Relaxed structures: P63/mmc Mg(0001) on F-43m BP(111)A

4 cells of Mg(0001) on 4 of BP(111)A, with [2-1-10] along [10-1]; the film is strained by +1.9% and +1.9% in the plane and −0.8% along its normal. The learned potential PET-MAD placed the film on the substrate, for up to three pairs of terminations. DFT then relaxed up to 6 Å on each side of the interface, with the rest of the substrate held and the rest of the film rigid, and the same atoms of each slab alone.

The interface (36 B, 20 Mg and 36 P atoms), relaxed in r2SCAN+rVV10:
92
Lattice="6.4021 0 0 3.201 5.5444 0 0 0 48" pbc="T T F"
B 1.61 0.911 6.926
P 4.811 2.786 7.528
P 0.058 0.032 7.726
P 3.149 0.051 7.746
P 1.617 2.717 7.721
B 4.801 1.017 8.292
B 3.273 3.666 8.304
B 6.343 3.663 8.289
B 1.589 0.945 8.68
P 4.814 0.921 10.321
P 3.205 3.694 10.32
P 6.403 3.687 10.313
P 1.611 0.925 10.51
B 3.219 1.847 11.015
B 6.388 1.848 11.021
B 4.801 4.602 11.015
B 8.004 4.621 10.976
P 3.201 1.848 12.97
P 6.402 1.848 12.97
P 4.802 4.62 12.97
P 8.003 4.62 12.97
B 0 0 13.623
B 3.201 0 13.623
B 1.601 2.772 13.623
B 4.802 2.772 13.623
P 0 0 15.583
P 3.201 0 15.583
P 1.601 2.772 15.583
P 4.802 2.772 15.583
B 1.601 0.924 16.237
B 4.802 0.924 16.237
B 3.201 3.696 16.237
B 6.402 3.696 16.237
P 1.601 0.924 18.197
P 4.802 0.924 18.197
P 3.201 3.696 18.197
P 6.402 3.696 18.197
B 3.201 1.848 18.85
B 6.402 1.848 18.85
B 4.802 4.62 18.85
B 8.003 4.62 18.85
P 3.201 1.848 20.811
P 6.402 1.848 20.811
P 4.802 4.62 20.811
P 8.003 4.62 20.811
B 0 0 21.464
B 3.201 0 21.464
B 1.601 2.772 21.464
B 4.802 2.772 21.464
P 0 0 23.424
P 3.201 0 23.424
P 1.601 2.772 23.424
P 4.802 2.772 23.424
B 1.601 0.924 24.078
B 4.802 0.924 24.078
B 3.201 3.696 24.078
B 6.402 3.696 24.078
P 1.595 0.921 26.036
P 4.803 0.922 26.035
P 3.2 3.699 26.035
P 6.399 3.694 26.059
B 3.2 1.847 26.665
B 6.401 1.834 26.702
B 4.789 4.626 26.702
B 8.012 4.626 26.697
P 3.199 1.848 28.622
P 6.397 1.803 28.683
P 4.76 4.639 28.683
P 8.017 4.629 28.672
B 4.818 2.782 29.256
B 7.99 2.78 29.262
B 6.402 5.531 29.262
Mg 1.567 0.906 30.797
Mg 4.834 0.911 30.8
Mg 3.205 3.732 30.799
Mg 6.405 3.699 30.894
Mg 0.012 0.009 33.318
Mg 3.225 0.024 33.433
Mg 1.631 2.783 33.433
Mg 4.811 2.779 33.437
Mg 1.646 0.952 35.993
Mg 4.847 0.952 35.993
Mg 3.247 3.724 35.993
Mg 6.448 3.724 35.993
Mg 0.047 0.033 38.586
Mg 3.248 0.033 38.586
Mg 1.647 2.805 38.586
Mg 4.848 2.805 38.586
Mg 1.647 0.953 41.18
Mg 4.848 0.953 41.18
Mg 3.248 3.725 41.18
Mg 6.449 3.725 41.18

The slab of F-43m BP(111)A alone (36 B and 36 P atoms), relaxed in r2SCAN+rVV10:
72
Lattice="6.4021 0 0 3.201 5.5444 0 0 0 35.84" pbc="T T F"
B 1.61 0.911 6.927
P 4.811 2.786 7.529
P 0.058 0.032 7.727
P 3.149 0.051 7.747
P 1.617 2.717 7.722
B 4.801 1.017 8.293
B 3.273 3.666 8.305
B 6.343 3.663 8.29
B 1.589 0.945 8.681
P 4.814 0.921 10.322
P 3.205 3.694 10.321
P 6.403 3.687 10.313
P 1.611 0.925 10.511
B 3.219 1.847 11.016
B 6.388 1.848 11.023
B 4.801 4.602 11.016
B 8.004 4.621 10.977
P 3.201 1.848 12.971
P 6.402 1.848 12.971
P 4.802 4.62 12.971
P 8.003 4.62 12.971
B 0 0 13.624
B 3.201 0 13.624
B 1.601 2.772 13.624
B 4.802 2.772 13.624
P 0 0 15.584
P 3.201 0 15.584
P 1.601 2.772 15.584
P 4.802 2.772 15.584
B 1.601 0.924 16.238
B 4.802 0.924 16.238
B 3.201 3.696 16.238
B 6.402 3.696 16.238
P 1.601 0.924 18.198
P 4.802 0.924 18.198
P 3.201 3.696 18.198
P 6.402 3.696 18.198
B 3.201 1.848 18.851
B 6.402 1.848 18.851
B 4.802 4.62 18.851
B 8.003 4.62 18.851
P 3.201 1.848 20.811
P 6.402 1.848 20.811
P 4.802 4.62 20.811
P 8.003 4.62 20.811
B 0 0 21.465
B 3.201 0 21.465
B 1.601 2.772 21.465
B 4.802 2.772 21.465
P 0 0 23.425
P 3.201 0 23.425
P 1.601 2.772 23.425
P 4.802 2.772 23.425
B 1.601 0.924 24.079
B 4.802 0.924 24.079
B 3.201 3.696 24.079
B 6.402 3.696 24.079
P 1.589 0.917 26.039
P 4.813 0.918 26.039
P 3.202 3.709 26.039
P 6.403 3.697 26.07
B 3.201 1.848 26.613
B 6.402 1.831 26.717
B 4.787 4.629 26.717
B 8.018 4.629 26.716
P 3.202 1.848 28.621
P 6.403 1.745 28.768
P 4.713 4.673 28.768
P 8.09 4.67 28.764
B 4.863 2.807 28.883
B 7.943 2.807 28.884
B 6.403 5.475 28.884

The strained slab of P63/mmc Mg(0001) alone (20 Mg atoms), relaxed in r2SCAN+rVV10:
20
Lattice="6.4021 0 0 3.201 5.5444 0 0 0 24" pbc="T T F"
Mg 1.587 0.917 6.828
Mg 4.788 0.917 6.827
Mg 3.187 3.69 6.829
Mg 6.388 3.689 6.829
Mg 4.787 2.767 9.417
Mg 7.987 2.768 9.417
Mg 6.387 5.54 9.417
Mg 9.589 5.539 9.418
Mg 1.586 0.919 11.986
Mg 4.787 0.919 11.986
Mg 3.187 3.691 11.986
Mg 6.388 3.691 11.986
Mg 3.188 0 14.579
Mg 6.389 0 14.579
Mg 4.788 2.772 14.579
Mg 7.99 2.772 14.579
Mg 1.588 0.92 17.173
Mg 4.789 0.92 17.173
Mg 3.188 3.692 17.173
Mg 6.389 3.692 17.173

The interface (36 B, 20 Mg and 36 P atoms), relaxed in r2SCAN+rVV10:
92
Lattice="6.4021 0 0 3.201 5.5444 0 0 0 48" pbc="T T F"
P 0.039 0.028 7.006
P 3.163 0.027 7.002
P 1.603 2.727 6.997
B 1.602 0.927 7.827
B 4.802 0.482 7.867
B 2.812 3.923 7.862
B 6.796 3.922 7.864
P 1.602 0.925 9.748
P 4.803 0.929 9.745
P 3.204 3.696 9.741
P 6.403 3.696 9.742
B 3.196 1.846 10.389
B 6.41 1.846 10.389
B 4.803 4.628 10.387
B 8.003 4.621 10.423
P 3.201 1.848 12.36
P 6.402 1.848 12.36
P 4.802 4.62 12.36
P 8.003 4.62 12.36
B 0 0 13.013
B 3.201 0 13.013
B 1.601 2.772 13.013
B 4.802 2.772 13.013
P 0 0 14.973
P 3.201 0 14.973
P 1.601 2.772 14.973
P 4.802 2.772 14.973
B 1.601 0.924 15.627
B 4.802 0.924 15.627
B 3.201 3.696 15.627
B 6.402 3.696 15.627
P 1.601 0.924 17.587
P 4.802 0.924 17.587
P 3.201 3.696 17.587
P 6.402 3.696 17.587
B 3.201 1.848 18.24
B 6.402 1.848 18.24
B 4.802 4.62 18.24
B 8.003 4.62 18.24
P 3.201 1.848 20.201
P 6.402 1.848 20.201
P 4.802 4.62 20.201
P 8.003 4.62 20.201
B 0 0 20.854
B 3.201 0 20.854
B 1.601 2.772 20.854
B 4.802 2.772 20.854
P 0 0 22.814
P 3.201 0 22.814
P 1.601 2.772 22.814
P 4.802 2.772 22.814
B 1.601 0.924 23.468
B 4.802 0.924 23.468
B 3.201 3.696 23.468
B 6.402 3.696 23.468
P 1.594 0.918 25.437
P 4.798 0.92 25.427
P 3.198 3.692 25.427
P 6.402 3.695 25.435
B 3.2 1.845 26.069
B 6.392 1.845 26.083
B 4.795 4.61 26.084
B 8.008 4.621 26.08
P 3.173 1.828 28.033
P 6.385 1.85 28.061
P 4.796 4.598 28.062
P 7.981 4.602 28.052
B 7.988 2.763 28.682
B 6.389 5.527 28.678
B 9.598 5.538 28.706
B 4.78 2.755 28.752
Mg 4.334 0.964 30.494
Mg 3.007 3.239 30.523
P 0.081 0.027 30.811
Mg 6.907 2.396 30.795
Mg 5.552 4.772 30.804
Mg 2.582 1.414 33.248
Mg 7.314 4.142 33.318
Mg 5.728 1.365 33.439
Mg 4.145 4.118 33.453
Mg 4.154 2.3 35.95
Mg 7.355 2.3 35.95
Mg 5.755 5.072 35.95
Mg 8.956 5.072 35.95
Mg 2.555 1.381 38.543
Mg 5.756 1.381 38.543
Mg 4.155 4.153 38.543
Mg 7.356 4.153 38.543
Mg 4.155 2.301 41.136
Mg 7.356 2.301 41.136
Mg 5.756 5.073 41.136
Mg 8.957 5.073 41.136

The slab of F-43m BP(111)A alone (36 B and 36 P atoms), relaxed in r2SCAN+rVV10:
72
Lattice="6.4021 0 0 3.201 5.5444 0 0 0 38.4" pbc="T T F"
P 0.039 0.028 7.66
P 3.163 0.027 7.657
P 1.603 2.727 7.651
B 4.802 0.482 8.521
B 1.602 0.927 8.481
B 2.812 3.923 8.516
B 6.796 3.922 8.518
P 1.602 0.925 10.403
P 4.803 0.929 10.399
P 3.204 3.696 10.395
P 6.403 3.696 10.396
B 3.196 1.846 11.043
B 6.41 1.846 11.043
B 4.803 4.628 11.041
B 8.003 4.621 11.077
P 3.201 1.848 13.014
P 6.402 1.848 13.014
P 4.802 4.62 13.014
P 8.003 4.62 13.014
B 0 0 13.667
B 3.201 0 13.667
B 1.601 2.772 13.667
B 4.802 2.772 13.667
P 0 0 15.628
P 3.201 0 15.628
P 1.601 2.772 15.628
P 4.802 2.772 15.628
B 1.601 0.924 16.281
B 4.802 0.924 16.281
B 3.201 3.696 16.281
B 6.402 3.696 16.281
P 1.601 0.924 18.241
P 4.802 0.924 18.241
P 3.201 3.696 18.241
P 6.402 3.696 18.241
B 3.201 1.848 18.895
B 6.402 1.848 18.895
B 4.802 4.62 18.895
B 8.003 4.62 18.895
P 3.201 1.848 20.855
P 6.402 1.848 20.855
P 4.802 4.62 20.855
P 8.003 4.62 20.855
B 0 0 21.508
B 3.201 0 21.508
B 1.601 2.772 21.508
B 4.802 2.772 21.508
P 0 0 23.469
P 3.201 0 23.469
P 1.601 2.772 23.469
P 4.802 2.772 23.469
B 1.601 0.924 24.122
B 4.802 0.924 24.122
B 3.201 3.696 24.122
B 6.402 3.696 24.122
P 1.619 0.913 26.078
P 4.782 0.913 26.078
P 3.2 3.696 26.137
P 6.401 3.717 26.078
B 6.401 1.848 26.531
B 3.2 1.849 26.795
B 4.8 4.62 26.795
B 8.003 4.62 26.795
P 6.401 1.848 28.38
P 3.2 1.872 28.881
P 4.781 4.609 28.882
P 8.022 4.609 28.881
B 3.2 0.001 29.061
B 6.402 0.201 29.37
B 4.976 2.672 29.37
B 7.827 2.671 29.37
P 6.402 1.847 30.782
